Relaxed structures from a DFT study of S on C's site at the coherent twin boundary on (111) in C (Fd-3m)

They can include metastable forms and reference structures, such as a clean host or a free molecule. Learned potentials proposed many of the starting structures, and made any amorphous part.

A guest at one site (C431S), relaxed in r2SCAN:
432
Lattice="7.5515 -4.3599 0 0 8.7197 0 0 0 37.0507" pbc="T T T"
S 0.232 0.134 1.412
C 3.788 -2.183 1.519
C 6.271 -2.14 1.534
C 2.559 -0.021 1.534
C 5.042 0.005 1.52
C 1.262 2.226 1.534
C 3.77 2.176 1.519
C 6.281 2.174 1.517
C 0.004 4.371 1.519
C 2.525 4.363 1.52
C 5.024 4.352 1.517
C 1.282 6.5 1.534
C 5.036 -2.906 2.04
C 3.818 -0.733 2.041
C 6.29 -0.699 2.035
C 5.029 1.447 2.031
C 2.514 1.451 2.046
C 3.768 3.631 2.031
C 1.275 3.672 2.041
C 0.001 5.814 2.04
C 2.54 5.796 2.035
C 7.522 -2.724 2.134
C 6.206 3.583 2.063
C 1.403 7.876 2.133
C 5.038 -2.904 3.585
C 7.543 -2.867 3.628
C 3.794 -0.726 3.59
C 6.297 -0.713 3.591
C 2.525 1.458 3.588
C 5.038 1.456 3.583
C 1.268 3.648 3.59
C 3.78 3.634 3.583
C 6.289 3.631 3.585
C 0.004 5.815 3.585
C 2.532 5.809 3.591
C 1.289 7.966 3.627
C 6.292 -3.626 4.102
C 2.544 -1.46 4.128
C 5.044 -1.449 4.104
C 1.271 0.733 4.108
C 3.784 0.729 4.1
C 6.296 0.733 4.102
C 0.008 2.933 4.128
C 2.523 2.912 4.1
C 5.036 2.907 4.107
C 1.268 5.092 4.104
C 3.783 5.085 4.102
C 0.006 7.261 4.102
C 6.297 -3.63 5.643
C 5.043 -1.45 5.646
C 1.266 0.731 5.645
C 3.783 0.729 5.643
C 6.298 0.732 5.644
C 2.523 2.911 5.643
C 5.037 2.908 5.646
C 1.266 5.093 5.646
C 3.784 5.088 5.644
C 0.005 7.268 5.643
C 2.535 -1.456 5.656
C 0.007 2.923 5.656
C 3.788 -2.18 6.165
C 6.3 -2.175 6.16
C 0.005 0.003 6.155
C 2.527 0.003 6.16
C 5.041 0.004 6.158
C 1.266 2.186 6.16
C 3.781 2.182 6.159
C 6.297 2.183 6.158
C 0.006 4.37 6.165
C 2.524 4.364 6.158
C 5.039 4.361 6.158
C 1.267 6.543 6.16
C 3.785 -2.179 7.7
C 6.299 -2.177 7.698
C 0.005 0.003 7.695
C 2.524 0.003 7.697
C 5.04 0.003 7.697
C 1.265 2.184 7.697
C 3.78 2.182 7.697
C 6.298 2.183 7.697
C 0.006 4.367 7.7
C 2.523 4.363 7.697
C 5.04 4.362 7.697
C 1.265 6.543 7.697
C 5.041 -2.905 8.215
C 1.264 -0.723 8.212
C 3.782 -0.724 8.214
C 6.299 -0.723 8.214
C 0.006 1.456 8.212
C 2.523 1.456 8.214
C 5.039 1.456 8.213
C 1.264 3.637 8.214
C 3.781 3.636 8.213
C 6.298 3.636 8.213
C 0.005 5.818 8.215
C 2.523 5.816 8.214
C 5.04 -2.905 9.778
C 1.263 -0.724 9.776
C 3.781 -0.724 9.777
C 6.298 -0.724 9.777
C 0.005 1.456 9.776
C 2.522 1.456 9.777
C 5.039 1.456 9.777
C 1.263 3.636 9.777
C 3.78 3.635 9.777
C 6.298 3.636 9.776
C 0.005 5.816 9.778
C 2.522 5.815 9.777
C 3.78 -2.178 10.293
C 6.298 -2.178 10.293
C 0.004 0.002 10.293
C 2.522 0.002 10.293
C 5.039 0.002 10.293
C 1.263 2.182 10.293
C 3.78 2.182 10.293
C 6.297 2.182 10.293
C 0.004 4.362 10.293
C 2.522 4.362 10.293
C 5.039 4.362 10.293
C 1.263 6.542 10.293
C 3.779 -2.178 11.831
C 6.297 -2.178 11.831
C 0.004 0.002 11.831
C 2.521 0.002 11.831
C 5.038 0.002 11.831
C 1.262 2.182 11.831
C 3.779 2.182 11.831
C 6.296 2.182 11.831
C 0.004 4.362 11.831
C 2.521 4.362 11.831
C 5.038 4.361 11.831
C 1.262 6.542 11.831
C 6.296 -3.632 12.344
C 2.52 -1.452 12.344
C 5.038 -1.452 12.344
C 1.262 0.728 12.344
C 3.779 0.728 12.344
C 6.296 0.728 12.344
C 0.003 2.908 12.344
C 2.52 2.908 12.344
C 5.038 2.908 12.344
C 1.262 5.088 12.344
C 3.779 5.088 12.344
C 0.003 7.268 12.344
C 6.295 -3.632 13.883
C 2.52 -1.452 13.883
C 5.037 -1.452 13.883
C 1.261 0.728 13.883
C 3.778 0.728 13.883
C 6.295 0.728 13.883
C 0.002 2.908 13.883
C 2.52 2.908 13.883
C 5.037 2.908 13.883
C 1.261 5.088 13.883
C 3.778 5.087 13.883
C 0.002 7.267 13.883
C 5.036 -2.906 14.396
C 1.261 -0.726 14.396
C 3.778 -0.726 14.396
C 6.295 -0.726 14.396
C 0.002 1.454 14.396
C 2.519 1.454 14.396
C 5.036 1.454 14.396
C 1.261 3.634 14.396
C 3.778 3.634 14.396
C 6.295 3.634 14.396
C 0.002 5.814 14.396
C 2.519 5.814 14.396
C 5.036 -2.906 15.935
C 1.26 -0.726 15.935
C 3.777 -0.726 15.935
C 6.294 -0.726 15.935
C 0.001 1.454 15.935
C 2.518 1.454 15.935
C 5.036 1.454 15.935
C 1.26 3.633 15.935
C 3.777 3.633 15.935
C 6.294 3.633 15.935
C 0.001 5.813 15.935
C 2.518 5.813 15.935
C 3.777 -2.18 16.447
C 6.294 -2.18 16.447
C 0.001 0 16.447
C 2.518 0 16.447
C 5.035 0 16.447
C 1.26 2.18 16.447
C 3.777 2.18 16.447
C 6.294 2.18 16.447
C 0.001 4.36 16.447
C 2.518 4.36 16.447
C 5.035 4.36 16.447
C 1.26 6.54 16.447
C 3.776 -2.18 17.986
C 6.293 -2.18 17.986
C 0 0 17.986
C 2.517 0 17.986
C 5.034 0 17.986
C 1.259 2.179 17.986
C 3.776 2.179 17.986
C 6.293 2.179 17.986
C 0 4.359 17.986
C 2.517 4.359 17.986
C 5.034 4.359 17.986
C 1.259 6.539 17.986
C 6.293 -3.634 18.499
C 2.517 -1.454 18.499
C 5.034 -1.454 18.499
C 1.258 0.726 18.499
C 3.775 0.726 18.499
C 6.293 0.726 18.499
C 0 2.906 18.499
C 2.517 2.906 18.499
C 5.034 2.906 18.499
C 1.258 5.086 18.499
C 3.775 5.086 18.499
C 0 7.266 18.499
C 5.033 -1.454 20.038
C 7.55 -1.454 20.038
C 1.257 0.726 20.038
C 3.775 0.726 20.038
C 6.292 0.726 20.038
C 2.516 2.905 20.038
C 5.033 2.905 20.038
C 7.55 2.905 20.038
C 1.257 5.085 20.038
C 3.775 5.085 20.038
C 6.292 5.085 20.038
C 2.516 7.265 20.038
C 7.55 -2.908 20.551
C 3.774 -0.728 20.551
C 6.291 -0.728 20.551
C 2.516 1.452 20.551
C 5.033 1.452 20.551
C 7.55 1.452 20.551
C 1.257 3.632 20.551
C 3.774 3.632 20.551
C 6.291 3.632 20.551
C 2.516 5.812 20.551
C 5.033 5.812 20.551
C 1.257 7.992 20.551
C 7.549 -2.908 22.09
C 3.773 -0.728 22.09
C 6.291 -0.728 22.09
C 2.515 1.451 22.09
C 5.032 1.451 22.09
C 7.549 1.451 22.09
C 1.256 3.631 22.09
C 3.773 3.631 22.09
C 6.291 3.631 22.09
C 2.515 5.811 22.09
C 5.032 5.811 22.09
C 1.256 7.991 22.09
C 6.29 -2.182 22.603
C 2.515 -0.002 22.603
C 5.032 -0.002 22.603
C 7.549 -0.002 22.603
C 1.256 2.178 22.603
C 3.773 2.178 22.603
C 6.29 2.178 22.603
C 2.515 4.358 22.603
C 5.032 4.358 22.603
C 7.549 4.358 22.603
C 1.256 6.538 22.603
C 3.773 6.538 22.603
C 6.289 -2.182 24.142
C 2.514 -0.003 24.142
C 5.031 -0.003 24.142
C 7.548 -0.003 24.142
C 1.255 2.177 24.142
C 3.772 2.177 24.142
C 6.289 2.177 24.142
C 2.514 4.357 24.142
C 5.031 4.357 24.142
C 7.548 4.357 24.142
C 1.255 6.537 24.142
C 3.772 6.537 24.142
C 5.031 -1.456 24.655
C 7.548 -1.456 24.655
C 1.255 0.724 24.655
C 3.772 0.724 24.655
C 6.289 0.724 24.655
C 2.513 2.904 24.655
C 5.031 2.904 24.655
C 7.548 2.904 24.655
C 1.255 5.084 24.655
C 3.772 5.084 24.655
C 6.289 5.084 24.655
C 2.513 7.264 24.655
C 5.03 -1.457 26.192
C 7.547 -1.457 26.193
C 1.254 0.723 26.193
C 3.771 0.723 26.193
C 6.288 0.723 26.193
C 2.513 2.903 26.193
C 5.03 2.903 26.193
C 7.547 2.903 26.193
C 1.254 5.083 26.192
C 3.771 5.083 26.193
C 6.288 5.083 26.193
C 2.512 7.263 26.193
C 7.547 -2.91 26.709
C 3.771 -0.73 26.709
C 6.288 -0.73 26.709
C 2.512 1.45 26.709
C 5.029 1.45 26.709
C 7.547 1.45 26.709
C 1.254 3.63 26.709
C 3.771 3.63 26.709
C 6.288 3.63 26.709
C 2.512 5.81 26.709
C 5.029 5.81 26.709
C 1.254 7.99 26.709
C 7.545 -2.911 28.272
C 3.77 -0.731 28.272
C 6.287 -0.731 28.272
C 2.511 1.449 28.272
C 5.028 1.449 28.272
C 7.545 1.449 28.272
C 1.253 3.629 28.272
C 3.77 3.629 28.272
C 6.287 3.629 28.272
C 2.511 5.809 28.272
C 5.028 5.809 28.272
C 1.252 7.989 28.272
C 5.028 -1.457 28.788
C 7.545 -1.458 28.788
C 1.252 0.722 28.789
C 3.77 0.723 28.789
C 6.287 0.722 28.789
C 2.511 2.903 28.789
C 5.028 2.903 28.788
C 7.545 2.902 28.789
C 1.252 5.082 28.788
C 3.769 5.082 28.789
C 6.287 5.082 28.789
C 2.511 7.262 28.788
C 5.026 -1.457 30.326
C 7.544 -1.458 30.325
C 1.252 0.722 30.327
C 3.769 0.722 30.326
C 6.286 0.721 30.326
C 2.511 2.902 30.326
C 5.027 2.902 30.325
C 7.544 2.901 30.327
C 1.251 5.081 30.326
C 3.768 5.082 30.326
C 6.285 5.082 30.327
C 2.51 7.262 30.325
C 6.285 -2.184 30.839
C 2.511 -0.005 30.839
C 5.027 -0.005 30.84
C 7.544 -0.007 30.839
C 1.252 2.176 30.839
C 3.77 2.176 30.839
C 6.285 2.174 30.839
C 2.51 4.355 30.84
C 5.026 4.355 30.839
C 7.544 4.355 30.84
C 1.251 6.534 30.839
C 3.767 6.536 30.839
C 6.282 -2.183 32.377
C 2.511 -0.005 32.378
C 5.026 -0.005 32.381
C 7.543 -0.008 32.377
C 1.252 2.176 32.378
C 3.77 2.176 32.377
C 6.284 2.172 32.377
C 2.509 4.354 32.381
C 5.024 4.355 32.378
C 7.543 4.354 32.379
C 1.251 6.532 32.377
C 3.765 6.536 32.377
C 7.542 -2.909 32.889
C 3.768 -0.732 32.895
C 6.284 -0.732 32.894
C 5.026 1.447 32.894
C 7.543 1.441 32.887
C 2.515 1.451 32.888
C 1.251 3.628 32.895
C 3.767 3.628 32.894
C 6.282 3.626 32.888
C 2.508 5.807 32.894
C 5.02 5.811 32.887
C 1.252 7.985 32.889
C 7.542 -2.907 34.424
C 3.767 -0.731 34.439
C 6.284 -0.732 34.438
C 5.025 1.446 34.438
C 7.543 1.437 34.422
C 2.515 1.451 34.423
C 1.251 3.627 34.439
C 3.766 3.628 34.438
C 6.279 3.624 34.423
C 2.508 5.807 34.438
C 5.017 5.813 34.422
C 1.254 7.984 34.424
C 1.263 0.729 34.913
C 7.543 2.88 34.92
C 6.266 5.092 34.92
C 5.025 -1.457 34.952
C 7.543 -1.457 34.952
C 3.767 0.721 34.953
C 6.284 0.719 34.951
C 2.508 2.901 34.953
C 5.023 2.899 34.95
C 1.251 5.08 34.952
C 3.765 5.082 34.951
C 2.51 7.259 34.952
C 1.25 0.721 36.449
C 7.527 2.873 36.445
C 6.252 5.081 36.446
C 5.028 -1.457 36.501
C 7.543 -1.452 36.499
C 3.764 0.719 36.502
C 6.283 0.721 36.5
C 2.505 2.9 36.502
C 5.021 2.898 36.498
C 1.252 5.082 36.501
C 3.766 5.08 36.5
C 2.514 7.258 36.499
C 7.494 4.325 36.792
C 6.289 -2.178 37.013
C 2.505 -0.016 37.018
C 5.028 -0.004 37.018
C 7.545 0.001 37.019
C 1.239 2.176 37.018
C 3.762 2.171 37.019
C 6.277 2.173 37.009
C 5.021 4.349 37.009
C 2.51 4.356 37.018
C 1.258 6.534 37.012
C 3.774 6.533 37.019

A guest at one site (C431S), relaxed in r2SCAN:
432
Lattice="7.5515 -4.3599 0 0 8.7197 0 0 0 37.0507" pbc="T T T"
S 0.152 -0.088 1.393
C 3.795 -2.191 1.522
C 6.306 -2.183 1.497
C 5.048 -0.016 1.519
C 6.293 2.143 1.508
C 1.291 2.199 1.508
C 3.786 2.167 1.517
C 0.016 4.357 1.517
C 2.538 4.356 1.519
C 5.043 4.35 1.497
C 2.561 -0.026 1.576
C 1.303 6.515 1.576
C 5.063 -2.923 2.028
C 6.315 -0.734 2.028
C 5.045 1.423 2.03
C 0.051 1.524 2.036
C 1.29 3.639 2.03
C 3.793 3.618 2.028
C 6.257 3.554 2.036
C 3.818 -0.746 2.054
C 2.542 1.44 2.051
C 0.024 5.799 2.051
C 2.556 5.786 2.054
C 1.434 -0.828 2.271
C 5.074 -2.929 3.579
C 3.826 -0.755 3.609
C 6.33 -0.749 3.581
C 0.047 1.431 3.585
C 2.556 1.435 3.595
C 5.068 1.428 3.583
C 1.297 3.617 3.583
C 3.814 3.612 3.581
C 6.336 3.604 3.585
C 0.036 5.788 3.595
C 2.567 5.784 3.609
C 1.358 -0.784 3.707
C 6.335 -3.658 4.086
C 5.081 -1.478 4.105
C 1.314 0.701 4.129
C 3.817 0.703 4.108
C 6.329 0.702 4.101
C 0.043 2.887 4.099
C 2.557 2.887 4.101
C 5.072 2.879 4.099
C 1.3 5.062 4.108
C 3.821 5.059 4.105
C 0.05 7.231 4.129
C 2.594 -1.498 4.179
C 6.336 -3.658 5.639
C 3.818 0.704 5.65
C 6.331 0.702 5.645
C 0.041 2.884 5.644
C 2.558 2.886 5.645
C 5.074 2.882 5.644
C 1.299 5.062 5.65
C 2.582 -1.491 5.686
C 5.081 -1.48 5.651
C 1.303 0.709 5.659
C 3.822 5.06 5.651
C 0.038 7.237 5.659
C 3.829 -2.211 6.183
C 6.336 -2.204 6.158
C 0.04 -0.023 6.162
C 2.564 -0.024 6.173
C 5.075 -0.024 6.162
C 1.3 2.16 6.164
C 3.815 2.158 6.159
C 6.331 2.154 6.164
C 0.039 4.337 6.159
C 2.559 4.337 6.162
C 5.077 4.335 6.158
C 1.303 6.512 6.173
C 3.822 -2.206 7.711
C 6.332 -2.203 7.699
C 0.036 -0.021 7.7
C 2.557 -0.02 7.705
C 5.072 -0.022 7.701
C 1.296 2.161 7.701
C 3.813 2.16 7.699
C 6.328 2.157 7.701
C 0.036 4.338 7.699
C 2.555 4.338 7.701
C 5.074 4.337 7.699
C 1.296 6.516 7.705
C 5.075 -2.93 8.222
C 1.295 -0.747 8.218
C 3.814 -0.748 8.221
C 6.329 -0.748 8.216
C 0.037 1.433 8.217
C 2.554 1.434 8.218
C 5.069 1.432 8.217
C 1.294 3.614 8.217
C 3.813 3.613 8.216
C 6.329 3.612 8.217
C 0.035 5.791 8.218
C 2.556 5.791 8.221
C 5.068 -2.926 9.782
C 1.289 -0.744 9.78
C 3.808 -0.745 9.782
C 6.324 -0.745 9.78
C 0.031 1.436 9.78
C 2.548 1.437 9.78
C 5.065 1.435 9.78
C 1.289 3.616 9.78
C 3.807 3.616 9.78
C 6.324 3.615 9.78
C 0.03 5.795 9.78
C 2.549 5.795 9.782
C 3.806 -2.197 10.298
C 6.323 -2.197 10.297
C 0.03 -0.017 10.296
C 2.547 -0.017 10.297
C 5.064 -0.017 10.297
C 1.288 2.163 10.296
C 3.805 2.163 10.297
C 6.322 2.163 10.296
C 0.029 4.343 10.297
C 2.547 4.343 10.297
C 5.065 4.342 10.297
C 1.288 6.523 10.297
C 3.801 -2.194 11.834
C 6.318 -2.194 11.834
C 0.025 -0.014 11.833
C 2.542 -0.014 11.834
C 5.059 -0.014 11.834
C 1.283 2.166 11.834
C 3.801 2.166 11.834
C 6.318 2.166 11.834
C 0.025 4.346 11.834
C 2.542 4.345 11.834
C 5.059 4.345 11.834
C 1.283 6.526 11.834
C 6.316 -3.647 12.347
C 2.541 -1.467 12.346
C 5.058 -1.467 12.347
C 1.282 0.713 12.346
C 3.799 0.713 12.346
C 6.316 0.713 12.347
C 0.024 2.893 12.347
C 2.541 2.893 12.347
C 5.058 2.893 12.347
C 1.282 5.073 12.346
C 3.799 5.073 12.347
C 0.023 7.253 12.346
C 6.312 -3.644 13.885
C 2.536 -1.464 13.885
C 5.053 -1.464 13.885
C 1.277 0.716 13.885
C 3.794 0.716 13.885
C 6.312 0.716 13.885
C 0.019 2.896 13.885
C 2.536 2.896 13.885
C 5.053 2.896 13.885
C 1.277 5.076 13.885
C 3.794 5.076 13.885
C 0.019 7.256 13.885
C 5.051 -2.916 14.397
C 1.276 -0.736 14.397
C 3.793 -0.736 14.397
C 6.31 -0.736 14.397
C 0.017 1.444 14.397
C 2.534 1.444 14.397
C 5.051 1.443 14.397
C 1.276 3.623 14.397
C 3.793 3.623 14.397
C 6.31 3.623 14.397
C 0.017 5.803 14.397
C 2.534 5.803 14.397
C 5.047 -2.914 15.936
C 1.271 -0.734 15.936
C 3.788 -0.734 15.936
C 6.305 -0.734 15.936
C 0.012 1.446 15.936
C 2.529 1.446 15.936
C 5.047 1.446 15.936
C 1.271 3.626 15.936
C 3.788 3.626 15.936
C 6.305 3.626 15.936
C 0.012 5.806 15.936
C 2.529 5.806 15.936
C 3.787 -2.186 16.448
C 6.304 -2.186 16.448
C 0.011 -0.006 16.448
C 2.528 -0.006 16.448
C 5.045 -0.006 16.448
C 1.269 2.174 16.448
C 3.787 2.174 16.448
C 6.304 2.174 16.448
C 0.011 4.354 16.448
C 2.528 4.354 16.448
C 5.045 4.354 16.448
C 1.269 6.534 16.448
C 3.782 -2.183 17.987
C 6.299 -2.183 17.987
C 0.006 -0.003 17.987
C 2.523 -0.003 17.987
C 5.04 -0.003 17.987
C 1.265 2.177 17.987
C 3.782 2.177 17.987
C 6.299 2.177 17.987
C 0.006 4.357 17.987
C 2.523 4.357 17.987
C 5.04 4.357 17.987
C 1.265 6.536 17.987
C 6.297 -3.636 18.499
C 2.522 -1.456 18.499
C 5.039 -1.456 18.499
C 1.263 0.724 18.499
C 3.78 0.724 18.499
C 6.297 0.724 18.499
C 0.004 2.904 18.499
C 2.522 2.904 18.499
C 5.039 2.904 18.499
C 1.263 5.084 18.499
C 3.78 5.084 18.499
C 0.004 7.264 18.499
C 6.293 -3.633 20.038
C 2.517 -1.453 20.038
C 5.034 -1.453 20.038
C 1.258 0.727 20.038
C 3.775 0.727 20.038
C 6.293 0.727 20.038
C 0 2.907 20.038
C 2.517 2.907 20.038
C 5.034 2.907 20.038
C 1.258 5.087 20.038
C 3.775 5.087 20.038
C 0 7.267 20.038
C 5.032 -2.905 20.55
C 7.55 -2.905 20.55
C 1.257 -0.725 20.55
C 3.774 -0.725 20.55
C 6.291 -0.725 20.55
C 2.515 1.455 20.55
C 5.032 1.455 20.55
C 7.55 1.455 20.55
C 1.257 3.634 20.55
C 3.774 3.634 20.55
C 6.291 3.634 20.55
C 2.515 5.814 20.55
C 5.028 -2.903 22.088
C 7.545 -2.903 22.088
C 1.252 -0.723 22.088
C 3.769 -0.723 22.088
C 6.286 -0.723 22.088
C 2.51 1.457 22.088
C 5.028 1.457 22.088
C 7.545 1.457 22.088
C 1.252 3.637 22.088
C 3.769 3.637 22.088
C 6.286 3.637 22.088
C 2.51 5.817 22.088
C 7.543 -4.355 22.601
C 3.768 -2.175 22.601
C 6.285 -2.175 22.601
C 2.509 0.005 22.601
C 5.026 0.005 22.601
C 7.543 0.005 22.601
C 1.25 2.185 22.601
C 3.768 2.185 22.601
C 6.285 2.185 22.601
C 2.509 4.365 22.601
C 5.026 4.365 22.601
C 1.25 6.545 22.601
C 7.538 -4.352 24.139
C 3.763 -2.172 24.139
C 6.28 -2.172 24.139
C 2.504 0.008 24.139
C 5.021 0.008 24.139
C 7.538 0.008 24.139
C 1.246 2.188 24.139
C 3.763 2.188 24.139
C 6.28 2.188 24.139
C 2.504 4.368 24.139
C 5.021 4.368 24.139
C 1.245 6.547 24.139
C 6.278 -3.625 24.652
C 2.503 -1.445 24.652
C 5.02 -1.445 24.652
C 7.537 -1.445 24.652
C 1.244 0.735 24.652
C 3.761 0.735 24.652
C 6.278 0.735 24.652
C 2.503 2.915 24.652
C 5.02 2.915 24.652
C 7.537 2.915 24.652
C 1.244 5.095 24.652
C 3.761 5.095 24.652
C 6.273 -3.622 26.189
C 2.498 -1.442 26.189
C 5.015 -1.442 26.189
C 7.532 -1.442 26.189
C 1.239 0.738 26.189
C 3.756 0.738 26.189
C 6.274 0.738 26.189
C 2.498 2.918 26.189
C 5.015 2.918 26.189
C 7.532 2.918 26.189
C 1.239 5.098 26.189
C 3.756 5.098 26.189
C 5.013 -2.894 26.705
C 7.531 -2.894 26.705
C 1.237 -0.714 26.705
C 3.755 -0.714 26.705
C 6.272 -0.714 26.705
C 2.496 1.466 26.705
C 5.014 1.465 26.705
C 7.531 1.465 26.705
C 1.238 3.645 26.705
C 3.755 3.645 26.705
C 6.272 3.645 26.705
C 2.496 5.825 26.705
C 5.008 -2.891 28.268
C 7.525 -2.891 28.268
C 1.232 -0.711 28.267
C 3.749 -0.711 28.267
C 6.266 -0.711 28.267
C 2.491 1.469 28.268
C 5.008 1.468 28.268
C 7.525 1.468 28.268
C 1.232 3.649 28.268
C 3.749 3.649 28.267
C 6.266 3.648 28.268
C 2.49 5.829 28.267
C 6.265 -3.617 28.784
C 2.488 -1.436 28.783
C 5.006 -1.436 28.783
C 7.524 -1.437 28.784
C 1.231 0.743 28.784
C 3.748 0.743 28.784
C 6.265 0.742 28.784
C 2.49 2.923 28.784
C 5.007 2.922 28.784
C 7.524 2.922 28.784
C 1.231 5.103 28.784
C 3.747 5.103 28.783
C 6.26 -3.614 30.32
C 2.483 -1.433 30.319
C 5 -1.433 30.319
C 7.52 -1.434 30.32
C 1.227 0.746 30.322
C 3.744 0.746 30.322
C 6.261 0.744 30.322
C 2.486 2.926 30.322
C 5.002 2.925 30.32
C 7.519 2.925 30.322
C 1.226 5.105 30.322
C 3.742 5.106 30.319
C 7.518 -4.34 30.834
C 3.737 -2.158 30.83
C 6.258 -2.158 30.831
C 2.484 0.02 30.835
C 5 0.019 30.835
C 7.518 0.018 30.835
C 1.226 2.201 30.834
C 3.743 2.2 30.835
C 6.259 2.198 30.834
C 2.483 4.38 30.835
C 4.998 4.38 30.831
C 1.225 6.559 30.835
C 7.513 -4.338 32.371
C 3.731 -2.154 32.365
C 6.251 -2.155 32.366
C 2.48 0.023 32.374
C 4.996 0.021 32.376
C 7.515 0.02 32.374
C 1.223 2.204 32.372
C 3.74 2.202 32.374
C 6.254 2.199 32.372
C 2.48 4.383 32.376
C 4.992 4.384 32.366
C 1.221 6.56 32.374
C 4.981 -2.876 32.867
C 7.511 -2.879 32.877
C 1.222 -0.705 32.886
C 3.735 -0.703 32.89
C 6.254 -0.704 32.887
C 2.483 1.478 32.886
C 4.996 1.473 32.891
C 7.513 1.471 32.886
C 1.222 3.657 32.891
C 3.737 3.656 32.887
C 6.249 3.654 32.877
C 2.477 5.837 32.89
C 4.973 -2.871 34.392
C 7.503 -2.874 34.406
C 1.219 -0.703 34.425
C 3.733 -0.702 34.436
C 6.253 -0.703 34.43
C 2.481 1.479 34.424
C 4.993 1.472 34.436
C 7.511 1.472 34.424
C 1.222 3.659 34.436
C 3.735 3.656 34.43
C 6.24 3.659 34.406
C 2.474 5.838 34.436
C 6.209 -3.585 34.876
C 4.99 -1.427 34.94
C 7.514 -1.427 34.94
C 6.255 0.746 34.947
C 1.222 0.76 34.918
C 2.482 2.93 34.947
C 4.993 2.926 34.94
C 7.505 2.922 34.918
C 3.731 5.112 34.94
C 2.476 -1.429 34.956
C 3.732 0.746 34.955
C 1.22 5.115 34.955
C 6.192 -3.575 36.38
C 1.202 0.762 36.441
C 7.493 2.938 36.441
C 2.479 -1.431 36.514
C 4.999 -1.429 36.492
C 7.523 -1.429 36.487
C 3.732 0.74 36.51
C 6.263 0.742 36.495
C 2.489 2.925 36.495
C 4.999 2.92 36.487
C 1.226 5.118 36.51
C 3.737 5.105 36.492
C 7.393 -4.268 36.761
C 3.751 -2.166 37.02
C 6.259 -2.154 36.983
C 2.456 0.001 37.042
C 5.005 0.012 37.016
C 7.531 0.02 37.016
C 1.231 2.2 36.999
C 3.748 2.188 37.016
C 6.262 2.194 36.998
C 2.492 4.38 37.016
C 4.995 4.376 36.983
C 1.227 6.592 37.042
